Relaxed structures from a DFT study of Ga on Al's site at the coherent twin boundary on (111) in Al (Fm-3m)

They can include metastable forms, forms that only their symmetry keeps from distorting, and reference structures, such as a clean host or a free molecule. Many lattices were held, and may come from another functional. Learned potentials proposed many of the starting structures, and made any amorphous part.

A periodic cell with the fault and a point defect at one site (191 Al and 1 Ga atoms), relaxed in r2SCAN:
192
Lattice="8.4618 -4.8854 0 0 9.7708 0 0 0 36.9409" pbc="T T T"
Al 5.641 -3.257 2.26
Al 1.41 -0.815 2.259
Al 4.231 -0.815 2.259
Al 7.051 -0.814 2.259
Al 0 1.629 2.259
Al 2.821 1.628 2.257
Al 5.641 1.629 2.259
Al 1.41 4.071 2.259
Al 4.231 4.071 2.259
Al 7.052 4.072 2.259
Al 0 6.514 2.26
Al 2.821 6.513 2.259
Al 7.053 -4.07 4.567
Al 5.64 -1.628 4.567
Al 8.46 -1.627 4.565
Al 1.411 0.815 4.563
Al 4.23 0.815 4.563
Al 7.05 0.815 4.567
Al 2.821 3.256 4.563
Al 5.643 3.258 4.565
Al 1.41 5.698 4.567
Al 4.231 5.698 4.567
Al 0.001 8.143 4.567
Al 2.821 8.14 4.565
Al 7.049 -2.44 6.868
Al 0.004 0.003 6.87
Al 2.821 -0.006 6.861
Al 5.637 0.003 6.87
Al 8.458 0.001 6.868
Al 1.405 2.445 6.861
Al 4.236 2.445 6.861
Al 7.054 2.445 6.868
Al 2.821 4.88 6.87
Al 5.645 4.887 6.868
Al 1.411 7.325 6.868
Al 4.23 7.325 6.868
Al 5.641 -3.257 9.192
Al 8.454 -3.254 9.192
Al 4.232 -0.822 9.192
Al 7.05 -0.813 9.192
Ga 2.821 1.628 9.192
Al 5.649 1.632 9.192
Al 1.404 4.076 9.192
Al 4.237 4.076 9.192
Al 7.053 4.072 9.192
Al 0 6.514 9.192
Al 2.821 6.512 9.192
Al 1.409 8.948 9.192
Al 7.049 -2.44 11.515
Al 0.004 0.003 11.513
Al 2.821 -0.006 11.522
Al 5.637 0.003 11.513
Al 8.458 0.001 11.515
Al 1.405 2.445 11.522
Al 4.236 2.445 11.522
Al 7.054 2.445 11.515
Al 2.821 4.88 11.513
Al 5.645 4.887 11.515
Al 1.411 7.325 11.515
Al 4.23 7.325 11.515
Al 7.053 -4.07 13.817
Al 5.64 -1.628 13.817
Al 8.46 -1.627 13.818
Al 1.411 0.815 13.82
Al 4.23 0.815 13.82
Al 7.05 0.815 13.817
Al 2.821 3.256 13.82
Al 5.643 3.258 13.818
Al 1.41 5.698 13.817
Al 4.231 5.698 13.817
Al 0.001 8.143 13.817
Al 2.821 8.14 13.818
Al 5.641 -3.257 16.124
Al 1.41 -0.815 16.125
Al 4.231 -0.815 16.125
Al 7.051 -0.814 16.125
Al 0 1.629 16.125
Al 2.821 1.628 16.126
Al 5.641 1.629 16.125
Al 1.41 4.071 16.125
Al 4.231 4.071 16.125
Al 7.052 4.072 16.125
Al 0 6.514 16.124
Al 2.821 6.513 16.125
Al 4.231 -2.443 18.429
Al 7.051 -2.443 18.429
Al 0 0 18.428
Al 2.821 0 18.429
Al 5.641 0 18.428
Al 1.41 2.443 18.429
Al 4.231 2.443 18.429
Al 7.052 2.443 18.429
Al 0 4.885 18.429
Al 2.821 4.886 18.428
Al 5.641 4.885 18.429
Al 1.41 7.328 18.429
Al 7.051 -4.071 20.733
Al 2.821 -1.629 20.733
Al 5.641 -1.629 20.733
Al 1.41 0.814 20.732
Al 4.231 0.814 20.732
Al 7.052 0.814 20.733
Al 0 3.257 20.733
Al 2.821 3.257 20.732
Al 5.641 3.257 20.733
Al 1.41 5.7 20.733
Al 4.231 5.7 20.733
Al 0 8.142 20.733
Al 5.641 -3.257 23.039
Al 1.41 -0.814 23.039
Al 4.231 -0.814 23.039
Al 7.051 -0.814 23.039
Al 0 1.628 23.039
Al 2.821 1.628 23.039
Al 5.641 1.628 23.039
Al 1.41 4.071 23.039
Al 4.231 4.071 23.039
Al 7.052 4.071 23.039
Al 0 6.514 23.039
Al 2.821 6.514 23.039
Al 4.231 -2.443 25.34
Al 7.051 -2.443 25.34
Al 0 0 25.34
Al 2.821 0 25.34
Al 5.641 0 25.34
Al 1.41 2.443 25.34
Al 4.231 2.443 25.34
Al 7.052 2.443 25.34
Al 0 4.885 25.34
Al 2.821 4.885 25.34
Al 5.641 4.885 25.34
Al 1.41 7.328 25.34
Al 7.052 -4.071 27.662
Al 2.821 -1.629 27.662
Al 5.641 -1.628 27.662
Al 1.41 0.814 27.662
Al 4.231 0.814 27.662
Al 7.051 0.814 27.662
Al 0 3.257 27.662
Al 2.821 3.257 27.662
Al 5.641 3.257 27.662
Al 1.41 5.7 27.662
Al 4.231 5.7 27.662
Al 0 8.142 27.662
Al 4.231 -2.443 29.984
Al 7.051 -2.443 29.984
Al 0 0 29.984
Al 2.821 0 29.984
Al 5.641 0 29.984
Al 1.41 2.443 29.984
Al 4.231 2.443 29.984
Al 7.052 2.443 29.984
Al 0 4.885 29.984
Al 2.821 4.885 29.984
Al 5.641 4.885 29.984
Al 1.41 7.328 29.984
Al 5.641 -3.257 32.286
Al 1.41 -0.814 32.285
Al 4.231 -0.814 32.285
Al 7.051 -0.814 32.286
Al 0 1.628 32.285
Al 2.821 1.628 32.285
Al 5.641 1.628 32.285
Al 1.41 4.071 32.285
Al 4.231 4.071 32.285
Al 7.052 4.071 32.286
Al 0 6.514 32.286
Al 2.821 6.514 32.286
Al 7.051 -4.071 34.592
Al 2.821 -1.629 34.592
Al 5.641 -1.629 34.592
Al 1.41 0.814 34.592
Al 4.231 0.814 34.592
Al 7.052 0.814 34.592
Al 0 3.257 34.592
Al 2.821 3.257 34.592
Al 5.641 3.257 34.592
Al 1.41 5.7 34.592
Al 4.231 5.7 34.592
Al 0 8.142 34.592
Al 4.231 -2.443 36.896
Al 7.051 -2.443 36.896
Al 0 0 36.896
Al 2.821 0 36.895
Al 5.641 0 36.896
Al 1.41 2.443 36.895
Al 4.231 2.443 36.895
Al 7.052 2.443 36.896
Al 0 4.885 36.896
Al 2.821 4.886 36.896
Al 5.641 4.885 36.896
Al 1.41 7.328 36.896

A periodic cell with the fault and a point defect at one site (191 Al and 1 Ga atoms), relaxed in r2SCAN:
192
Lattice="8.4618 -4.8854 0 0 9.7708 0 0 0 36.9409" pbc="T T T"
Al 5.639 -3.255 2.257
Al 1.41 -0.814 2.254
Al 4.229 -0.813 2.259
Al 7.051 -0.816 2.259
Al 0 1.628 2.254
Al 2.823 1.63 2.257
Al 5.643 1.629 2.259
Al 1.41 4.069 2.259
Al 4.232 4.072 2.259
Al 7.052 4.071 2.254
Al 0 6.511 2.257
Al 2.819 6.515 2.259
Al 7.046 -4.068 4.555
Al 2.816 -1.626 4.568
Al 5.638 -1.627 4.567
Al 1.416 0.818 4.555
Al 4.234 0.817 4.567
Al 7.052 0.811 4.567
Al 0 3.252 4.568
Al 2.824 3.258 4.567
Al 5.646 3.26 4.568
Al 1.41 5.696 4.567
Al 4.228 5.702 4.567
Al 0 8.136 4.555
Ga 0 0 6.848
Al 4.231 -2.443 6.871
Al 7.048 -2.436 6.87
Al 2.828 0 6.87
Al 5.641 0 6.87
Al 1.414 2.449 6.87
Al 4.231 2.443 6.871
Al 7.048 2.436 6.87
Al 0 4.885 6.871
Al 2.821 4.885 6.87
Al 5.634 4.886 6.87
Al 1.414 7.321 6.87
Al 5.647 -3.26 9.192
Al 1.412 -0.815 9.198
Al 4.233 -0.817 9.194
Al 7.052 -0.811 9.194
Al 0 1.63 9.198
Al 2.815 1.625 9.192
Al 5.638 1.628 9.194
Al 1.409 4.074 9.194
Al 4.229 4.069 9.194
Al 7.05 4.07 9.198
Al 0 6.521 9.192
Al 2.824 6.513 9.194
Al 4.232 -2.444 11.518
Al 7.052 -2.442 11.519
Al 0 0 11.515
Al 2.821 -0.001 11.519
Al 5.641 0 11.517
Al 1.41 2.444 11.519
Al 4.229 2.442 11.518
Al 7.051 2.443 11.519
Al 0 4.887 11.518
Al 2.821 4.885 11.517
Al 5.641 4.885 11.519
Al 1.411 7.328 11.519
Al 7.052 -4.072 13.82
Al 2.821 -1.629 13.819
Al 5.641 -1.629 13.819
Al 1.409 0.814 13.82
Al 4.23 0.814 13.819
Al 7.052 0.815 13.819
Al 0 3.258 13.819
Al 2.82 3.257 13.819
Al 5.641 3.257 13.819
Al 1.41 5.7 13.819
Al 4.231 5.7 13.819
Al 0 8.143 13.82
Al 5.641 -3.257 16.126
Al 1.41 -0.814 16.126
Al 4.231 -0.814 16.126
Al 7.051 -0.814 16.126
Al 0 1.629 16.126
Al 2.82 1.628 16.126
Al 5.641 1.628 16.126
Al 1.41 4.071 16.126
Al 4.231 4.071 16.126
Al 7.051 4.071 16.126
Al 0 6.514 16.126
Al 2.821 6.514 16.126
Al 4.231 -2.443 18.429
Al 7.051 -2.443 18.429
Al 0 0 18.428
Al 2.821 0 18.429
Al 5.641 0 18.429
Al 1.41 2.443 18.429
Al 4.231 2.443 18.429
Al 7.052 2.443 18.429
Al 0 4.885 18.429
Al 2.821 4.885 18.429
Al 5.641 4.885 18.429
Al 1.41 7.328 18.429
Al 7.052 -4.071 20.732
Al 2.82 -1.628 20.732
Al 5.641 -1.629 20.732
Al 1.41 0.814 20.732
Al 4.231 0.814 20.732
Al 7.052 0.814 20.732
Al 0 3.257 20.732
Al 2.821 3.257 20.732
Al 5.641 3.257 20.732
Al 1.41 5.7 20.732
Al 4.231 5.7 20.732
Al 0 8.143 20.732
Al 5.641 -3.257 23.038
Al 1.41 -0.814 23.039
Al 4.231 -0.814 23.039
Al 7.052 -0.814 23.039
Al 0 1.628 23.039
Al 2.821 1.628 23.038
Al 5.641 1.629 23.039
Al 1.41 4.071 23.039
Al 4.231 4.071 23.039
Al 7.052 4.071 23.039
Al 0 6.514 23.038
Al 2.821 6.514 23.039
Al 4.231 -2.443 25.34
Al 7.052 -2.443 25.34
Al 0 0 25.34
Al 2.82 0 25.34
Al 5.641 0 25.339
Al 1.41 2.443 25.34
Al 4.231 2.443 25.34
Al 7.051 2.443 25.34
Al 0 4.885 25.34
Al 2.821 4.885 25.339
Al 5.641 4.885 25.34
Al 1.41 7.328 25.34
Al 7.052 -4.071 27.661
Al 2.821 -1.629 27.661
Al 5.641 -1.628 27.662
Al 1.41 0.814 27.661
Al 4.231 0.814 27.662
Al 7.051 0.814 27.662
Al 0 3.257 27.661
Al 2.821 3.257 27.662
Al 5.641 3.257 27.661
Al 1.41 5.7 27.662
Al 4.231 5.7 27.662
Al 0 8.142 27.661
Al 4.231 -2.443 29.983
Al 7.051 -2.443 29.983
Al 0 0 29.983
Al 2.821 0 29.983
Al 5.641 0 29.984
Al 1.41 2.443 29.983
Al 4.231 2.443 29.983
Al 7.052 2.443 29.983
Al 0 4.885 29.983
Al 2.821 4.885 29.984
Al 5.641 4.885 29.983
Al 1.41 7.328 29.983
Al 5.641 -3.257 32.284
Al 1.411 -0.814 32.284
Al 4.231 -0.814 32.284
Al 7.051 -0.814 32.284
Al 0 1.629 32.284
Al 2.821 1.629 32.284
Al 5.641 1.628 32.284
Al 1.41 4.071 32.284
Al 4.231 4.071 32.284
Al 7.051 4.071 32.284
Al 0 6.514 32.284
Al 2.821 6.514 32.284
Al 7.051 -4.071 34.59
Al 2.821 -1.629 34.591
Al 5.641 -1.628 34.591
Al 1.411 0.814 34.59
Al 4.231 0.814 34.591
Al 7.051 0.814 34.591
Al 0 3.257 34.591
Al 2.821 3.257 34.591
Al 5.641 3.257 34.591
Al 1.41 5.7 34.591
Al 4.231 5.7 34.591
Al 0 8.142 34.59
Al 4.23 -2.442 36.894
Al 7.051 -2.442 36.894
Al 0 0 36.893
Al 2.821 0 36.894
Al 5.641 0 36.896
Al 1.411 2.443 36.894
Al 4.232 2.443 36.894
Al 7.051 2.442 36.894
Al 0 4.884 36.894
Al 2.821 4.885 36.896
Al 5.641 4.886 36.894
Al 1.41 7.328 36.894

A periodic cell with the fault and a point defect at one site (191 Al and 1 Ga atoms), relaxed in r2SCAN:
192
Lattice="8.4618 -4.8854 0 0 9.7708 0 0 0 36.9409" pbc="T T T"
Al 5.639 -3.255 2.26
Al 8.457 -3.254 2.252
Al 4.227 -0.812 2.261
Al 7.049 -0.813 2.26
Al 2.825 1.631 2.252
Al 5.643 1.631 2.26
Al 1.41 4.066 2.261
Al 4.234 4.072 2.26
Al 7.056 4.074 2.261
Al 0.001 6.511 2.26
Al 2.82 6.511 2.26
Al 1.41 8.951 2.252
Al 5.641 -1.628 4.568
Al 8.457 -1.621 4.567
Ga 1.41 0.814 4.568
Al 4.239 0.814 4.567
Al 7.051 0.814 4.567
Al 8.458 3.25 4.567
Al 2.825 3.264 4.567
Al 5.641 3.257 4.568
Al 1.41 5.699 4.568
Al 4.231 5.7 4.567
Al 7.043 5.7 4.567
Al 2.825 8.135 4.567
Al 4.234 -2.444 6.87
Al 7.056 -2.445 6.869
Al 2.825 -0.003 6.878
Al 5.644 -0.002 6.87
Al 1.41 2.448 6.878
Al 4.227 2.44 6.869
Al 7.048 2.442 6.87
Al 0 4.889 6.87
Al 2.82 4.889 6.87
Al 5.639 4.883 6.87
Al 8.457 4.883 6.878
Al 1.41 7.333 6.869
Al 5.642 -3.258 9.192
Al 1.41 -0.814 9.196
Al 4.233 -0.815 9.193
Al 7.053 -0.815 9.192
Al 0 1.628 9.196
Al 2.82 1.628 9.196
Al 5.64 1.628 9.192
Al 1.41 4.074 9.193
Al 4.23 4.07 9.192
Al 7.049 4.07 9.193
Al 0 6.515 9.192
Al 2.821 6.515 9.192
Al 4.231 -2.443 11.515
Al 7.051 -2.443 11.515
Al 0 0 11.517
Al 2.821 0 11.517
Al 5.641 0 11.515
Al 1.41 2.443 11.517
Al 4.231 2.443 11.515
Al 7.051 2.442 11.515
Al 0 4.886 11.515
Al 2.821 4.886 11.515
Al 5.641 4.885 11.515
Al 1.41 7.328 11.515
Al 7.052 -4.071 13.817
Al 2.82 -1.628 13.817
Al 5.641 -1.628 13.817
Al 1.41 0.814 13.818
Al 4.231 0.814 13.817
Al 7.051 0.814 13.817
Al 0 3.257 13.817
Al 2.821 3.257 13.817
Al 5.641 3.257 13.817
Al 1.41 5.699 13.817
Al 4.231 5.7 13.817
Al 0 8.142 13.817
Al 5.641 -3.257 16.124
Al 1.41 -0.814 16.124
Al 4.231 -0.814 16.123
Al 7.051 -0.814 16.124
Al 0 1.629 16.124
Al 2.821 1.629 16.124
Al 5.641 1.629 16.124
Al 1.41 4.071 16.123
Al 4.231 4.071 16.124
Al 7.052 4.071 16.123
Al 0 6.514 16.124
Al 2.821 6.514 16.124
Al 4.231 -2.443 18.428
Al 7.051 -2.443 18.427
Al 0 0 18.428
Al 2.82 0 18.428
Al 5.641 0 18.428
Al 1.41 2.443 18.428
Al 4.231 2.443 18.427
Al 7.052 2.443 18.428
Al 0 4.885 18.428
Al 2.821 4.885 18.428
Al 5.641 4.885 18.428
Al 1.41 7.328 18.427
Al 7.052 -4.071 20.731
Al 2.82 -1.628 20.731
Al 5.641 -1.628 20.731
Al 1.41 0.814 20.731
Al 4.231 0.814 20.731
Al 7.051 0.814 20.731
Al 0 3.257 20.731
Al 2.821 3.257 20.731
Al 5.641 3.257 20.731
Al 1.41 5.7 20.731
Al 4.231 5.7 20.731
Al 0 8.142 20.731
Al 5.641 -3.257 23.038
Al 1.41 -0.814 23.038
Al 4.231 -0.814 23.038
Al 7.051 -0.814 23.038
Al 0 1.629 23.038
Al 2.821 1.629 23.038
Al 5.641 1.629 23.038
Al 1.41 4.071 23.038
Al 4.231 4.071 23.038
Al 7.052 4.071 23.038
Al 0 6.514 23.038
Al 2.821 6.514 23.038
Al 4.231 -2.443 25.34
Al 7.051 -2.443 25.34
Al 0 0 25.339
Al 2.821 0 25.339
Al 5.641 0 25.34
Al 1.41 2.443 25.339
Al 4.231 2.443 25.34
Al 7.052 2.443 25.34
Al 0 4.885 25.34
Al 2.821 4.885 25.34
Al 5.641 4.885 25.34
Al 1.41 7.328 25.34
Al 7.052 -4.071 27.662
Al 2.82 -1.628 27.662
Al 5.641 -1.628 27.662
Al 1.41 0.814 27.661
Al 4.231 0.814 27.662
Al 7.051 0.814 27.662
Al 0 3.257 27.662
Al 2.821 3.257 27.662
Al 5.641 3.257 27.662
Al 1.41 5.699 27.662
Al 4.231 5.7 27.662
Al 0 8.142 27.662
Al 4.231 -2.443 29.983
Al 7.051 -2.443 29.983
Al 0 0 29.984
Al 2.821 0 29.984
Al 5.641 0 29.983
Al 1.41 2.443 29.984
Al 4.231 2.443 29.983
Al 7.052 2.443 29.983
Al 0 4.885 29.983
Al 2.821 4.885 29.983
Al 5.641 4.885 29.983
Al 1.41 7.328 29.983
Al 5.641 -3.257 32.285
Al 1.41 -0.815 32.285
Al 4.231 -0.814 32.285
Al 7.051 -0.814 32.285
Al 0 1.629 32.285
Al 2.821 1.629 32.285
Al 5.641 1.629 32.285
Al 1.41 4.071 32.285
Al 4.231 4.071 32.285
Al 7.051 4.071 32.285
Al 0 6.514 32.285
Al 2.821 6.514 32.285
Al 7.051 -4.071 34.591
Al 2.821 -1.629 34.591
Al 5.64 -1.628 34.591
Al 1.41 0.814 34.59
Al 4.231 0.814 34.591
Al 7.051 0.814 34.592
Al 0 3.257 34.591
Al 2.821 3.257 34.591
Al 5.642 3.257 34.591
Al 1.41 5.699 34.591
Al 4.231 5.7 34.592
Al 0 8.142 34.591
Al 4.23 -2.442 36.896
Al 7.05 -2.442 36.896
Al 0.001 0 36.893
Al 2.82 0 36.893
Al 5.64 0.001 36.896
Al 1.41 2.442 36.893
Al 4.232 2.444 36.896
Al 7.053 2.443 36.896
Al 0 4.884 36.896
Al 2.821 4.884 36.896
Al 5.642 4.886 36.896
Al 1.41 7.326 36.896

A periodic cell with the fault and a point defect at one site (191 Al and 1 Ga atoms), relaxed in r2SCAN:
192
Lattice="8.4618 -4.8854 0 0 9.7708 0 0 0 36.9409" pbc="T T T"
Al 5.641 -3.257 2.26
Al 8.454 -3.257 2.261
Al 4.235 -0.821 2.261
Al 7.052 -0.814 2.261
Ga 2.821 1.628 2.26
Al 5.649 1.628 2.261
Al 1.406 4.078 2.261
Al 4.235 4.078 2.261
Al 7.051 4.071 2.261
Al 0 6.514 2.26
Al 2.821 6.514 2.261
Al 1.406 8.95 2.261
Al 2.821 -1.624 4.567
Al 5.644 -1.629 4.568
Al 1.406 0.812 4.575
Al 4.235 0.812 4.575
Al 7.054 0.812 4.568
Al 0.004 3.255 4.567
Al 2.821 3.262 4.575
Al 5.637 3.255 4.567
Al 8.459 3.256 4.568
Al 1.411 5.702 4.568
Al 4.23 5.702 4.568
Al 7.049 5.698 4.568
Al 4.231 -2.441 6.87
Al 7.053 -2.443 6.87
Al 2.821 0.001 6.873
Al 5.643 -0.001 6.87
Al 1.411 2.442 6.873
Al 4.23 2.442 6.873
Al 7.05 2.442 6.87
Al 0.001 4.885 6.87
Al 2.821 4.887 6.87
Al 5.64 4.885 6.87
Al 8.46 4.885 6.87
Al 1.41 7.33 6.87
Al 5.641 -3.257 9.192
Al 1.41 -0.814 9.193
Al 4.231 -0.814 9.193
Al 7.052 -0.814 9.193
Al 0 1.628 9.193
Al 2.821 1.628 9.195
Al 5.641 1.628 9.193
Al 1.411 4.071 9.193
Al 4.231 4.071 9.193
Al 7.051 4.071 9.193
Al 0 6.514 9.192
Al 2.821 6.514 9.193
Al 4.231 -2.442 11.515
Al 7.052 -2.443 11.515
Al 0 0 11.515
Al 2.821 0 11.516
Al 5.641 0 11.515
Al 1.41 2.443 11.516
Al 4.231 2.443 11.516
Al 7.051 2.443 11.515
Al 0 4.885 11.515
Al 2.821 4.885 11.515
Al 5.641 4.885 11.515
Al 1.41 7.328 11.515
Al 7.051 -4.071 13.817
Al 2.821 -1.628 13.817
Al 5.641 -1.629 13.817
Al 1.41 0.814 13.817
Al 4.231 0.814 13.817
Al 7.052 0.814 13.817
Al 0 3.257 13.817
Al 2.821 3.257 13.817
Al 5.641 3.257 13.817
Al 1.41 5.7 13.817
Al 4.231 5.7 13.817
Al 0 8.142 13.817
Al 5.641 -3.257 16.123
Al 1.41 -0.814 16.123
Al 4.231 -0.814 16.123
Al 7.052 -0.814 16.123
Al 0 1.629 16.123
Al 2.821 1.628 16.124
Al 5.641 1.629 16.123
Al 1.41 4.071 16.123
Al 4.231 4.071 16.123
Al 7.051 4.071 16.123
Al 0 6.514 16.123
Al 2.821 6.514 16.123
Al 4.231 -2.443 18.427
Al 7.051 -2.443 18.427
Al 0 0 18.427
Al 2.821 0 18.427
Al 5.641 0 18.427
Al 1.41 2.443 18.427
Al 4.231 2.443 18.427
Al 7.052 2.443 18.427
Al 0 4.885 18.427
Al 2.821 4.885 18.427
Al 5.641 4.885 18.427
Al 1.41 7.328 18.427
Al 7.051 -4.071 20.731
Al 2.821 -1.628 20.731
Al 5.641 -1.629 20.731
Al 1.41 0.814 20.731
Al 4.231 0.814 20.731
Al 7.052 0.814 20.731
Al 0 3.257 20.731
Al 2.821 3.257 20.731
Al 5.641 3.257 20.731
Al 1.41 5.7 20.731
Al 4.231 5.7 20.731
Al 0 8.142 20.731
Al 5.641 -3.257 23.038
Al 1.41 -0.814 23.038
Al 4.231 -0.814 23.038
Al 7.051 -0.814 23.038
Al 0 1.628 23.038
Al 2.821 1.628 23.038
Al 5.641 1.628 23.038
Al 1.41 4.071 23.038
Al 4.231 4.071 23.038
Al 7.052 4.071 23.038
Al 0 6.514 23.038
Al 2.821 6.514 23.038
Al 4.231 -2.443 25.34
Al 7.051 -2.443 25.34
Al 0 0 25.34
Al 2.821 0 25.34
Al 5.641 0 25.34
Al 1.411 2.443 25.34
Al 4.231 2.443 25.34
Al 7.052 2.443 25.34
Al 0 4.886 25.34
Al 2.821 4.885 25.34
Al 5.641 4.886 25.34
Al 1.41 7.328 25.34
Al 7.051 -4.071 27.661
Al 2.821 -1.629 27.661
Al 5.641 -1.628 27.661
Al 1.41 0.814 27.661
Al 4.231 0.814 27.661
Al 7.051 0.814 27.661
Al 0 3.257 27.661
Al 2.821 3.257 27.661
Al 5.641 3.257 27.661
Al 1.41 5.7 27.661
Al 4.231 5.7 27.661
Al 0 8.142 27.661
Al 4.231 -2.443 29.983
Al 7.051 -2.443 29.983
Al 0 0 29.984
Al 2.821 0 29.983
Al 5.641 0 29.984
Al 1.41 2.443 29.983
Al 4.231 2.443 29.983
Al 7.052 2.443 29.983
Al 0 4.885 29.983
Al 2.821 4.886 29.984
Al 5.641 4.885 29.983
Al 1.41 7.328 29.983
Al 5.641 -3.257 32.286
Al 1.41 -0.814 32.285
Al 4.231 -0.814 32.285
Al 7.051 -0.814 32.284
Al 0 1.628 32.285
Al 2.821 1.628 32.283
Al 5.641 1.628 32.285
Al 1.41 4.071 32.285
Al 4.231 4.071 32.285
Al 7.052 4.072 32.284
Al 0 6.514 32.286
Al 2.821 6.513 32.284
Al 7.053 -4.07 34.592
Al 5.64 -1.628 34.592
Al 8.46 -1.628 34.592
Al 1.411 0.815 34.589
Al 4.23 0.815 34.589
Al 7.05 0.815 34.592
Al 2.821 3.256 34.589
Al 5.643 3.258 34.592
Al 1.41 5.698 34.592
Al 4.231 5.698 34.592
Al 0.001 8.143 34.592
Al 2.821 8.141 34.592
Al 7.049 -2.441 36.896
Al 0.004 0.002 36.897
Al 2.821 -0.004 36.889
Al 5.637 0.002 36.897
Al 8.459 0.001 36.896
Al 1.406 2.445 36.889
Al 4.235 2.445 36.889
Al 7.054 2.444 36.896
Al 2.821 4.881 36.897
Al 5.644 4.886 36.896
Al 1.411 7.325 36.896
Al 4.23 7.325 36.896

A periodic cell with the fault and a point defect at one site (191 Al and 1 Ga atoms), relaxed in r2SCAN:
192
Lattice="8.4618 -4.8854 0 0 9.7708 0 0 0 36.9409" pbc="T T T"
Al 5.645 -3.259 2.26
Al 1.414 -0.817 2.27
Al 4.233 -0.816 2.261
Al 7.052 -0.811 2.261
Al 0 1.633 2.27
Al 2.817 1.626 2.26
Al 5.638 1.627 2.261
Al 1.41 4.074 2.261
Al 4.229 4.069 2.261
Al 7.047 4.069 2.27
Al 0 6.518 2.26
Al 2.823 6.513 2.261
Al 7.052 -4.072 4.572
Al 2.822 -1.629 4.569
Al 5.642 -1.629 4.568
Al 1.41 0.814 4.572
Al 4.23 0.814 4.568
Al 7.052 0.815 4.568
Al 0 3.259 4.569
Al 2.82 3.256 4.568
Al 5.64 3.256 4.569
Al 1.41 5.701 4.568
Al 4.232 5.699 4.568
Al 0 8.143 4.572
Al 4.232 -2.443 6.871
Al 7.051 -2.443 6.871
Al 0 0 6.872
Al 2.821 0 6.871
Al 5.641 0 6.871
Al 1.41 2.443 6.871
Al 4.23 2.442 6.871
Al 7.051 2.443 6.871
Al 0 4.886 6.871
Al 2.821 4.885 6.871
Al 5.641 4.885 6.871
Al 1.41 7.328 6.871
Al 5.641 -3.257 9.193
Al 1.41 -0.814 9.194
Al 4.231 -0.814 9.193
Al 7.051 -0.814 9.193
Al 0 1.629 9.194
Al 2.821 1.629 9.193
Al 5.641 1.628 9.193
Al 1.41 4.071 9.193
Al 4.231 4.071 9.193
Al 7.051 4.071 9.194
Al 0 6.514 9.193
Al 2.821 6.514 9.193
Al 4.231 -2.443 11.516
Al 7.052 -2.443 11.515
Al 0 0 11.515
Al 2.82 0 11.515
Al 5.641 0 11.515
Al 1.41 2.443 11.515
Al 4.231 2.443 11.516
Al 7.052 2.443 11.515
Al 0 4.886 11.516
Al 2.821 4.885 11.515
Al 5.641 4.885 11.515
Al 1.41 7.328 11.515
Al 7.052 -4.071 13.817
Al 2.821 -1.628 13.817
Al 5.641 -1.629 13.817
Al 1.41 0.814 13.817
Al 4.231 0.814 13.817
Al 7.052 0.814 13.817
Al 0 3.257 13.817
Al 2.821 3.257 13.817
Al 5.641 3.257 13.817
Al 1.41 5.7 13.817
Al 4.231 5.7 13.817
Al 0 8.143 13.817
Al 5.641 -3.257 16.123
Al 1.41 -0.814 16.123
Al 4.231 -0.814 16.123
Al 7.051 -0.814 16.123
Al 0 1.628 16.123
Al 2.821 1.628 16.123
Al 5.641 1.629 16.123
Al 1.41 4.071 16.123
Al 4.231 4.071 16.123
Al 7.052 4.071 16.123
Al 0 6.514 16.123
Al 2.82 6.514 16.123
Al 4.231 -2.443 18.427
Al 7.052 -2.443 18.427
Al 0 0 18.427
Al 2.82 0 18.427
Al 5.641 0 18.427
Al 1.41 2.443 18.427
Al 4.231 2.443 18.427
Al 7.052 2.443 18.427
Al 0 4.885 18.427
Al 2.821 4.885 18.427
Al 5.641 4.885 18.427
Al 1.41 7.328 18.427
Al 7.052 -4.071 20.731
Al 2.821 -1.628 20.731
Al 5.641 -1.629 20.731
Al 1.41 0.814 20.731
Al 4.231 0.814 20.731
Al 7.051 0.814 20.731
Al 0 3.257 20.731
Al 2.82 3.257 20.731
Al 5.641 3.257 20.731
Al 1.41 5.7 20.731
Al 4.231 5.7 20.731
Al 0 8.142 20.731
Al 5.641 -3.257 23.037
Al 1.41 -0.814 23.037
Al 4.231 -0.814 23.037
Al 7.052 -0.814 23.037
Al 0 1.628 23.037
Al 2.821 1.628 23.037
Al 5.641 1.629 23.037
Al 1.41 4.071 23.037
Al 4.231 4.071 23.037
Al 7.052 4.071 23.037
Al 0 6.514 23.037
Al 2.821 6.514 23.037
Al 4.231 -2.443 25.338
Al 7.052 -2.443 25.339
Al 0 0 25.339
Al 2.82 0 25.339
Al 5.641 0 25.339
Al 1.41 2.443 25.339
Al 4.231 2.443 25.338
Al 7.052 2.443 25.339
Al 0 4.885 25.338
Al 2.821 4.885 25.339
Al 5.641 4.885 25.339
Al 1.41 7.328 25.339
Al 7.051 -4.071 27.66
Al 2.821 -1.629 27.661
Al 5.641 -1.628 27.661
Al 1.41 0.814 27.66
Al 4.231 0.814 27.661
Al 7.051 0.814 27.661
Al 0 3.257 27.661
Al 2.821 3.257 27.661
Al 5.641 3.257 27.661
Al 1.41 5.699 27.661
Al 4.231 5.7 27.661
Al 0 8.142 27.66
Al 4.23 -2.442 29.982
Al 7.051 -2.443 29.983
Al 0 0 29.981
Al 2.821 0 29.983
Al 5.641 0 29.983
Al 1.41 2.443 29.983
Al 4.232 2.443 29.982
Al 7.051 2.443 29.983
Al 0 4.885 29.982
Al 2.821 4.885 29.983
Al 5.641 4.885 29.983
Al 1.41 7.328 29.983
Al 5.64 -3.256 32.285
Al 1.41 -0.814 32.282
Al 4.23 -0.814 32.285
Al 7.052 -0.815 32.285
Al 0 1.628 32.282
Al 2.822 1.629 32.285
Al 5.642 1.629 32.285
Al 1.41 4.07 32.285
Al 4.232 4.072 32.285
Al 7.052 4.072 32.282
Al 0 6.512 32.285
Al 2.82 6.515 32.285
Al 7.047 -4.069 34.584
Al 2.817 -1.626 34.593
Al 5.638 -1.627 34.592
Al 1.414 0.817 34.584
Al 4.233 0.816 34.592
Al 7.052 0.811 34.592
Al 0 3.252 34.593
Al 2.823 3.258 34.592
Al 5.645 3.259 34.593
Al 1.41 5.697 34.592
Al 4.229 5.702 34.592
Al 0 8.138 34.584
Al 4.231 -2.443 36.897
Al 7.047 -2.435 36.897
Ga 0 0 36.897
Al 2.829 0 36.897
Al 5.641 0 36.897
Al 4.231 2.443 36.897
Al 7.047 2.435 36.897
Al 1.415 2.45 36.897
Al 0 4.885 36.897
Al 2.821 4.885 36.897
Al 5.632 4.885 36.897
Al 1.415 7.321 36.897
